Relaxed structures from a DFT study of these cases:
- the etch step (*Ge)2GeF2 + F2(g) → (*Ge)GeF3 + *GeF (F2 breaking the Ge-Ge back bond; once the site has reacted with 1 F2) on Si0.5Ge0.5(100)-(2×1), with one F on each dimer atom
- the etch step F2(g) → F (on a further Si) + F (on its neighbour Ge and a further Si), with the surface's Ge-Si parted (the first reaction of F2 near the Ge-Ge back bond of (*Ge)2GeF2; once the site has reacted with 1 F2) on Si0.5Ge0.5(100)-(2×1), with one F on each dimer atom

They can include metastable forms and reference structures, such as a clean host or a free molecule. Learned potentials proposed many of the starting structures, and made any amorphous part.

A slab (F10Ge28H16Si28), relaxed in r2SCAN+rVV10 with the first 32 atoms held:
82
Lattice="11.0667 0 0 0 11.0667 0 0 0 22.5" pbc="T T F"
H 3.598 0.842 6.015
H 9.121 0.841 6.005
H 4.704 1.916 6.021
H 10.257 1.954 6.036
H 0.807 3.582 6.037
H 6.372 3.599 6.016
H 1.93 4.685 6.029
H 7.483 4.721 6.046
H 9.133 6.326 6.044
H 3.584 6.371 6
H 4.724 7.489 6.036
H 10.237 7.505 6.044
H 0.831 9.102 6.049
H 6.342 9.119 6.042
H 1.928 10.234 6.016
H 7.467 10.225 6.018
Ge 2.767 0 6.959
Ge 8.3 0 6.959
Si 0 2.767 6.959
Ge 5.533 2.767 6.959
Ge 2.767 5.533 6.959
Si 8.3 5.533 6.959
Si 0 8.3 6.959
Si 5.533 8.3 6.959
Si 1.383 1.383 8.343
Ge 6.917 1.383 8.343
Si 4.15 4.15 8.343
Ge 9.683 4.15 8.343
Si 1.383 6.917 8.343
Si 6.917 6.917 8.343
Ge 4.15 9.683 8.343
Ge 9.683 9.683 8.343
Si 2.74 2.798 9.671
Si 0.037 5.519 9.7
Ge 5.532 5.533 9.725
Ge 2.745 8.285 9.741
Si 8.27 8.287 9.684
Si 5.542 11.065 9.71
Ge 0.001 0.042 9.77
Ge 8.333 2.738 9.786
Ge 4.135 1.401 11.025
Ge 9.656 6.888 11.027
Si 1.365 4.123 11.087
Si 6.936 4.157 11.066
Si 1.397 9.699 11.082
Ge 6.915 9.675 11.111
Si 9.71 1.401 11.228
Ge 4.152 6.923 11.208
Ge 5.559 2.809 12.434
Si 8.25 5.518 12.408
Ge 11.053 8.315 12.408
Si 2.775 11.065 12.388
Si 0.056 2.776 12.542
Ge 2.7 5.477 12.565
Si 5.547 8.342 12.571
Ge 8.329 11.034 12.6
Si 1.422 1.295 13.825
Si 6.96 6.911 13.805
Si 4.116 9.755 13.832
Ge 6.802 1.348 13.941
Ge 4.166 4.111 13.944
Ge 9.71 4.263 13.851
Ge 1.315 6.946 13.947
Si 9.775 9.649 13.927
Ge 3.247 2.172 15.115
Ge 8.803 7.794 15.087
Ge 2.258 8.888 15.068
Si 0.501 10.61 15.097
Si 4.98 0.417 15.155
Ge 8.461 2.635 15.168
Si 5.538 5.627 15.153
Si 10.552 6.058 15.175
F 9.719 1.397 15.324
F 4.585 6.622 15.943
F 6.406 4.813 16.205
F 0.293 10.895 16.647
F 5.363 11.062 16.64
F 2.757 2.588 16.733
F 10.884 5.623 16.668
F 8.261 8.203 16.692
F 2.671 8.575 16.729
F 8.218 2.971 16.834

A slab (F12Ge28H16Si28), relaxed in r2SCAN+rVV10 with the first 32 atoms held:
84
Lattice="11.0667 0 0 0 11.0667 0 0 0 25" pbc="T T F"
H 3.598 0.842 6.015
H 9.121 0.841 6.005
H 4.704 1.916 6.021
H 10.257 1.954 6.036
H 0.807 3.582 6.037
H 6.372 3.599 6.016
H 1.93 4.685 6.029
H 7.483 4.721 6.046
H 9.133 6.326 6.044
H 3.584 6.371 6
H 4.724 7.489 6.036
H 10.237 7.505 6.044
H 0.831 9.102 6.049
H 6.342 9.119 6.042
H 1.928 10.234 6.016
H 7.467 10.225 6.018
Ge 2.767 0 6.959
Ge 8.3 0 6.959
Si 0 2.767 6.959
Ge 5.533 2.767 6.959
Ge 2.767 5.533 6.959
Si 8.3 5.533 6.959
Si 0 8.3 6.959
Si 5.533 8.3 6.959
Si 1.383 1.383 8.343
Ge 6.917 1.383 8.343
Si 4.15 4.15 8.343
Ge 9.683 4.15 8.343
Si 1.383 6.917 8.343
Si 6.917 6.917 8.343
Ge 4.15 9.683 8.343
Ge 9.683 9.683 8.343
Si 5.539 -0.001 9.709
Si 2.733 2.801 9.672
Si 0.037 5.518 9.704
Ge 5.535 5.533 9.724
Ge 2.745 8.287 9.743
Si 8.272 8.28 9.683
Ge 0.004 0.044 9.769
Ge 8.337 2.738 9.785
Ge 4.124 1.401 11.02
Ge 9.656 6.883 11.034
Si 1.36 4.122 11.098
Si 6.945 4.162 11.064
Si 1.398 9.704 11.084
Ge 6.912 9.667 11.099
Si 9.718 1.406 11.228
Ge 4.15 6.918 11.206
Si 2.769 0.005 12.399
Ge 5.555 2.813 12.408
Si 8.258 5.51 12.426
Ge 11.054 8.318 12.406
Si 0.053 2.78 12.567
Ge 2.704 5.474 12.572
Si 5.545 8.338 12.562
Ge 8.336 11.023 12.572
Si 6.961 6.916 13.803
Si 4.109 9.742 13.827
Si 1.427 1.307 13.856
Ge 6.795 1.331 13.879
Ge 4.187 4.111 13.942
Ge 9.704 4.256 13.9
Ge 1.311 6.947 13.945
Si 9.777 9.658 13.92
Si 5.005 0.397 15.126
Ge 3.295 2.162 15.109
Ge 8.797 7.812 15.081
Ge 2.249 8.888 15.071
Si 0.496 10.613 15.107
Ge 8.407 2.605 15.15
Si 5.511 5.671 15.155
Si 10.548 6.084 15.19
F 9.637 1.352 15.365
F 4.496 6.695 15.828
F 6.323 4.949 16.307
F 5.41 11.057 16.608
F 10.896 5.735 16.7
F 8.251 8.224 16.683
F 2.656 8.59 16.737
F 0.278 10.891 16.656
F 2.946 2.569 16.771
F 7.95 2.903 16.783
F 0.668 2.938 17.16
F 10.356 3.083 17.42

A slab (F10Ge28H16Si28), relaxed in r2SCAN+rVV10 with the first 32 atoms held:
82
Lattice="11.0667 0 0 0 11.0667 0 0 0 27.5" pbc="T T F"
H 3.598 0.842 6.015
H 9.121 0.841 6.005
H 4.704 1.916 6.021
H 10.257 1.954 6.036
H 0.807 3.582 6.037
H 6.372 3.599 6.017
H 1.93 4.685 6.029
H 7.483 4.721 6.046
H 9.133 6.326 6.044
H 3.584 6.371 6
H 4.724 7.489 6.036
H 10.237 7.505 6.044
H 0.831 9.102 6.049
H 6.342 9.119 6.042
H 1.928 10.234 6.017
H 7.467 10.225 6.018
Ge 2.767 0 6.959
Ge 8.3 0 6.959
Si 0 2.767 6.959
Ge 5.533 2.767 6.959
Ge 2.767 5.533 6.959
Si 8.3 5.533 6.959
Si 0 8.3 6.959
Si 5.533 8.3 6.959
Si 1.383 1.383 8.343
Ge 6.917 1.383 8.343
Si 4.15 4.15 8.343
Ge 9.683 4.15 8.343
Si 1.383 6.917 8.343
Si 6.917 6.917 8.343
Ge 4.15 9.683 8.343
Ge 9.683 9.683 8.343
Si 2.74 2.798 9.672
Si 0.037 5.519 9.701
Ge 5.532 5.533 9.725
Ge 2.745 8.285 9.741
Si 8.27 8.287 9.684
Si 5.542 11.065 9.71
Ge 0.001 0.042 9.771
Ge 8.333 2.738 9.786
Ge 4.135 1.401 11.025
Ge 9.656 6.887 11.027
Si 1.365 4.123 11.087
Si 6.936 4.157 11.066
Si 1.397 9.699 11.082
Ge 6.914 9.675 11.111
Si 9.71 1.401 11.228
Ge 4.152 6.923 11.208
Ge 5.559 2.809 12.434
Si 8.25 5.518 12.408
Ge 11.053 8.315 12.409
Si 2.775 11.065 12.388
Si 0.056 2.776 12.542
Ge 2.7 5.477 12.565
Si 5.547 8.342 12.57
Ge 8.329 11.034 12.599
Si 1.422 1.296 13.825
Si 6.96 6.911 13.805
Si 4.116 9.755 13.832
Ge 6.802 1.348 13.94
Ge 4.166 4.111 13.944
Ge 9.709 4.263 13.851
Ge 1.315 6.946 13.948
Si 9.775 9.649 13.927
Ge 3.248 2.172 15.115
Ge 8.803 7.795 15.086
Ge 2.258 8.888 15.068
Si 0.501 10.61 15.097
Si 4.979 0.417 15.154
Ge 8.461 2.635 15.168
Si 5.54 5.625 15.153
Si 10.552 6.059 15.175
F 9.72 1.397 15.322
F 4.589 6.619 15.947
F 6.411 4.809 16.201
F 0.293 10.895 16.646
F 5.362 11.063 16.639
F 2.758 2.587 16.733
F 10.882 5.625 16.668
F 8.26 8.203 16.691
F 2.672 8.574 16.729
F 8.219 2.966 16.835

A slab (F12Ge28H16Si28), relaxed in r2SCAN+rVV10 with the first 32 atoms held:
84
Lattice="11.0667 0 0 0 11.0667 0 0 0 27.5" pbc="T T F"
H 3.598 0.842 6.015
H 9.121 0.841 6.005
H 4.704 1.916 6.021
H 10.257 1.954 6.036
H 0.807 3.582 6.037
H 6.372 3.599 6.017
H 1.93 4.685 6.029
H 7.483 4.721 6.046
H 9.133 6.326 6.044
H 3.584 6.371 6
H 4.724 7.489 6.036
H 10.237 7.505 6.044
H 0.831 9.102 6.049
H 6.342 9.119 6.042
H 1.928 10.234 6.017
H 7.467 10.225 6.018
Ge 2.767 0 6.959
Ge 8.3 0 6.959
Si 0 2.767 6.959
Ge 5.533 2.767 6.959
Ge 2.767 5.533 6.959
Si 8.3 5.533 6.959
Si 0 8.3 6.959
Si 5.533 8.3 6.959
Si 1.383 1.383 8.343
Ge 6.917 1.383 8.343
Si 4.15 4.15 8.343
Ge 9.683 4.15 8.343
Si 1.383 6.917 8.343
Si 6.917 6.917 8.343
Ge 4.15 9.683 8.343
Ge 9.683 9.683 8.343
Si 5.539 -0.001 9.709
Si 2.733 2.801 9.672
Si 0.037 5.518 9.704
Ge 5.535 5.533 9.724
Ge 2.745 8.287 9.743
Si 8.272 8.28 9.683
Ge 0.003 0.044 9.769
Ge 8.337 2.738 9.785
Ge 4.124 1.401 11.02
Ge 9.656 6.883 11.034
Si 1.36 4.122 11.098
Si 6.945 4.162 11.064
Si 1.398 9.704 11.084
Ge 6.912 9.667 11.099
Si 9.718 1.406 11.228
Ge 4.15 6.918 11.206
Si 2.769 0.005 12.398
Ge 5.554 2.813 12.408
Si 8.258 5.509 12.427
Ge 11.054 8.319 12.406
Si 0.054 2.78 12.567
Ge 2.704 5.474 12.572
Si 5.545 8.338 12.562
Ge 8.336 11.024 12.572
Si 6.961 6.916 13.803
Si 4.109 9.742 13.827
Si 1.427 1.307 13.855
Ge 6.795 1.331 13.879
Ge 4.187 4.111 13.943
Ge 9.705 4.255 13.901
Ge 1.31 6.947 13.944
Si 9.777 9.659 13.919
Si 5.005 0.397 15.126
Ge 3.295 2.161 15.109
Ge 8.797 7.812 15.08
Ge 2.249 8.888 15.071
Si 0.496 10.613 15.106
Ge 8.407 2.604 15.15
Si 5.511 5.672 15.156
Si 10.548 6.084 15.19
F 9.634 1.349 15.365
F 4.496 6.697 15.827
F 6.322 4.951 16.309
F 5.41 11.057 16.608
F 10.898 5.739 16.7
F 8.252 8.225 16.683
F 2.655 8.59 16.736
F 0.278 10.891 16.655
F 2.944 2.566 16.772
F 7.948 2.904 16.782
F 0.666 2.94 17.154
F 10.354 3.087 17.413

A slab (F12Ge28H16Si28), relaxed in r2SCAN+rVV10 with the first 32 atoms held:
84
Lattice="11.0667 0 0 0 11.0667 0 0 0 25" pbc="T T F"
H 3.598 0.842 6.015
H 9.121 0.841 6.005
H 4.704 1.916 6.021
H 10.257 1.954 6.036
H 0.807 3.582 6.037
H 6.372 3.599 6.016
H 1.93 4.685 6.029
H 7.483 4.721 6.046
H 9.133 6.326 6.044
H 3.584 6.371 6
H 4.724 7.489 6.036
H 10.237 7.505 6.044
H 0.831 9.102 6.049
H 6.342 9.119 6.042
H 1.928 10.234 6.016
H 7.467 10.225 6.018
Ge 2.767 0 6.959
Ge 8.3 0 6.959
Si 0 2.767 6.959
Ge 5.533 2.767 6.959
Ge 2.767 5.533 6.959
Si 8.3 5.533 6.959
Si 0 8.3 6.959
Si 5.533 8.3 6.959
Si 1.383 1.383 8.343
Ge 6.917 1.383 8.343
Si 4.15 4.15 8.343
Ge 9.683 4.15 8.343
Si 1.383 6.917 8.343
Si 6.917 6.917 8.343
Ge 4.15 9.683 8.343
Ge 9.683 9.683 8.343
Si 2.726 2.807 9.649
Si 0.034 5.521 9.708
Ge 5.536 5.535 9.721
Ge 2.75 8.283 9.746
Si 8.272 8.283 9.703
Si 5.541 11.06 9.71
Ge 0.006 0.04 9.766
Ge 8.335 2.74 9.785
Ge 4.075 1.374 10.98
Si 1.396 4.145 11.083
Si 6.912 4.135 11.063
Ge 9.635 6.852 11.061
Si 1.387 9.689 11.083
Ge 6.928 9.698 11.136
Si 9.741 1.424 11.218
Ge 4.172 6.927 11.212
Ge 5.476 2.784 12.357
Ge 11.047 8.307 12.409
Si 2.749 11.062 12.399
Si 0.11 2.786 12.525
Si 8.21 5.465 12.452
Ge 8.379 0.008 12.613
Ge 2.74 5.48 12.587
Si 5.569 8.337 12.586
Ge 6.711 1.329 13.834
Ge 9.803 4.289 13.821
Si 6.963 6.894 13.846
Si 4.13 9.766 13.819
Si 1.43 1.314 13.864
Ge 1.374 6.991 13.94
Si 9.789 9.657 13.931
Ge 4.202 4.09 13.964
F 7.292 2.732 14.854
Si 10.614 6.112 15.136
Ge 8.825 7.801 15.083
Ge 2.284 8.926 15.078
Si 0.502 10.617 15.113
Si 4.973 0.409 15.169
Ge 3.263 2.174 15.156
Si 5.534 5.627 15.209
F 9.161 1.12 15.449
Ge 9.414 2.836 15.712
F 4.489 6.65 15.841
F 0.039 2.697 16.151
F 6.325 4.944 16.391
F 10.88 5.641 16.632
F 5.405 11.035 16.632
F 8.308 8.185 16.7
F 2.692 8.616 16.74
F 0.237 10.905 16.65
F 2.877 2.587 16.795
F 8.648 3.207 17.184

A slab (F12Ge28H16Si28), relaxed in r2SCAN+rVV10 with the first 32 atoms held:
84
Lattice="11.0667 0 0 0 11.0667 0 0 0 25" pbc="T T F"
H 3.598 0.842 6.015
H 9.121 0.841 6.005
H 4.704 1.916 6.021
H 10.257 1.954 6.036
H 0.807 3.582 6.037
H 6.372 3.599 6.016
H 1.93 4.685 6.029
H 7.483 4.721 6.046
H 9.133 6.326 6.044
H 3.584 6.371 6
H 4.724 7.489 6.036
H 10.237 7.505 6.044
H 0.831 9.102 6.049
H 6.342 9.119 6.042
H 1.928 10.234 6.016
H 7.467 10.225 6.018
Ge 2.767 0 6.959
Ge 8.3 0 6.959
Si 0 2.767 6.959
Ge 5.533 2.767 6.959
Ge 2.767 5.533 6.959
Si 8.3 5.533 6.959
Si 0 8.3 6.959
Si 5.533 8.3 6.959
Si 1.383 1.383 8.343
Ge 6.917 1.383 8.343
Si 4.15 4.15 8.343
Ge 9.683 4.15 8.343
Si 1.383 6.917 8.343
Si 6.917 6.917 8.343
Ge 4.15 9.683 8.343
Ge 9.683 9.683 8.343
Si 5.54 0.004 9.717
Si 2.761 2.795 9.655
Si 0.035 5.527 9.701
Ge 5.531 5.529 9.73
Ge 2.752 8.274 9.746
Si 8.262 8.288 9.696
Ge 11.063 0.039 9.759
Ge 8.324 2.744 9.786
Ge 4.135 1.41 11.04
Si 1.431 4.16 11.044
Ge 9.63 6.865 11.048
Si 6.918 4.146 11.083
Si 1.386 9.691 11.063
Ge 6.905 9.685 11.129
Si 9.718 1.413 11.208
Ge 4.164 6.916 11.224
Si 0.147 2.778 12.429
Ge 11.034 8.319 12.394
Si 2.758 11.054 12.366
Ge 5.535 2.827 12.481
Si 8.219 5.483 12.457
Ge 2.729 5.472 12.61
Si 5.554 8.328 12.592
Ge 8.344 11.054 12.602
Ge 9.873 4.256 13.746
Si 1.422 1.312 13.784
Si 4.042 9.703 13.805
Ge 6.737 1.266 13.92
Si 6.935 6.883 13.873
Ge 1.278 6.953 13.939
Si 9.745 9.638 13.916
Ge 4.18 4.109 14.055
F 9.342 2.787 14.721
Si 4.902 0.337 15.118
Ge 3.23 2.134 15.138
Ge 8.795 7.78 15.106
Ge 2.172 8.914 15.068
Si 0.442 10.663 15.052
Si 10.545 6.044 15.192
Si 5.359 5.818 15.26
F 4.195 6.928 15.341
F 7.574 4.377 15.444
Ge 7.407 2.646 15.788
F 0.083 0.045 16.536
F 5.827 2.792 16.55
F 5.358 10.944 16.572
F 2.66 2.486 16.74
F 10.89 5.593 16.674
F 8.298 8.224 16.714
F 2.564 8.651 16.743
F 5.724 5.595 16.772
F 8.396 2.316 17.132
